Relaxed crystal structures

RbH2PO4 (P21/m), relaxed in r2SCAN+rVV10:
{"group": "P2_1/m", "cell": {"a": 4.842, "b": 5.924, "c": 7.413, "beta": 108.85}, "sites": [["Rb", "2e", 0.2655, 0.25, 0.7478], ["H", "2a", 0, 0, 0], ["H", "2e", 0.6958, 0.25, 0.3807], ["P", "2e", 0.2202, 0.25, 0.2496], ["O", "2e", 0.5154, 0.25, 0.42], ["O", "2e", 0.9778, 0.25, 0.335], ["O", "4f", 0.2197, 0.037, 0.1288]]}

MoO3·H2O (Cmc21), relaxed in r2SCAN+rVV10:
{"group": "Cmc2_1", "cell": {"a": 5.267, "b": 10.412, "c": 5.205}, "sites": [["Mo", "4a", 0, 0.2139, 0.03], ["O", "8b", 0.2572, 0.2199, 0.2544], ["O", "4a", 0, 0.0573, 0.933], ["O", "4a", 0, 0.4371, 0.0985], ["H", "8b", 0.1468, 0.4762, 0.0159]]}

MoO3·H2O (P21), relaxed in r2SCAN+rVV10:
{"group": "P2_1", "cell": {"a": 5.298, "b": 4.985, "c": 5.79, "beta": 114.65}, "sites": [["Mo", "2a", 0.7111, 0.03, 0.9309], ["O", "2a", 0.9305, 0.3029, 0.9328], ["O", "2a", 0.4139, 0.2189, 0.9216], ["O", "2a", 0.5936, 0.9104, 0.6292], ["O", "2a", 0.8856, 0.1095, 0.3769], ["H", "2a", 0.7332, 0.0838, 0.4284], ["H", "2a", 0.965, 0.2839, 0.4485]]}

MoO3·H2O (Cmcm), relaxed in r2SCAN+rVV10:
{"group": "Cmcm", "cell": {"a": 5.233, "b": 10.826, "c": 5.293}, "sites": [["Mo", "4c", 0, 0.2195, 0.25], ["O", "8d", 0.25, 0.25, 0], ["O", "4c", 0, 0.0619, 0.25], ["O", "4c", 0, 0.4353, 0.25], ["H", "8g", 0.1517, 0.4867, 0.25]]}

AlO(OH) (R3m), relaxed in r2SCAN:
{"group": "R3m", "cell": {"a": 2.855, "c": 13.377}, "sites": [["Al", "3a", 0, 0, 0], ["O", "3a", 0, 0, 0.3983], ["O", "3a", 0, 0, 0.5882], ["H", "3a", 0, 0, 0.5115]]}
